Relaxed structures from a DFT study of a free-standing (011) film of 8 cation layers cut from monoclinic (P21/c) Hf0.5Zr0.5O2; Hf and Zr in alternate planes, with 1 H2O taken up on each face per 38 Å² cell

They can include metastable forms, forms that only their symmetry keeps from distorting, and reference structures, such as a clean host or a free molecule. Many lattices were held, and may come from another functional. Learned potentials proposed many of the starting structures, and made any amorphous part.

A film (4 H, 8 Hf, 34 O and 8 Zr atoms), relaxed in r2SCAN+rVV10:
54
Lattice="5.1073 0 0 0.8419 7.3607 0 0 0 32.4" pbc="T T F"
H 2.346 4.49 7.004
O 2.607 4.489 7.921
H 4.123 6.724 8.709
O 3.335 0.093 9.336
O 0.726 2.827 9.765
Zr 2.168 4.381 9.825
O 1.562 6.487 9.913
Hf 1.7 1.027 10.199
O 3.052 2.557 10.546
O 3.956 4.949 10.664
Zr 5.119 6.518 11.281
O 0.162 1.098 11.64
Hf 4.686 3.14 11.575
O 1.114 4.64 11.745
O 2.557 0.224 11.878
O 3.479 3.698 13.161
O 5.731 6.534 13.365
Zr 1.341 0.68 13.495
O 0.713 2.737 13.514
Hf 1.767 4.66 13.769
O 2.959 6.221 14.319
O 3.077 1.231 14.447
Zr 4.238 2.819 14.987
O 5.308 4.766 15.259
Hf 4.664 6.793 15.311
O 0.28 0.914 15.428
O 2.515 3.782 15.562
O 3.462 7.328 16.868
O 4.88 2.84 17.057
Zr 1.339 4.33 17.149
O 5.798 6.381 17.194
Hf 0.918 0.945 17.473
O 2.105 2.504 18.003
O 3.062 4.873 18.133
Zr 4.229 6.464 18.686
O 4.447 1.053 18.941
Hf 3.817 3.081 18.971
O 5.38 4.574 19.117
O 1.661 0.057 19.268
O 2.59 3.53 20.571
O 4.886 6.472 20.728
O 4.99 2.688 20.827
Zr 0.473 0.629 20.886
Hf 0.878 4.602 21.177
O 2.064 6.148 21.766
O 2.109 1.186 21.923
Zr 3.462 2.743 22.282
O 4.435 4.67 22.549
Hf 3.823 6.73 22.608
O 4.425 0.92 22.702
O 1.761 3.685 23.073
H 1.773 4.397 23.722
O 3.359 6.639 24.502
H 3.686 6.679 25.396
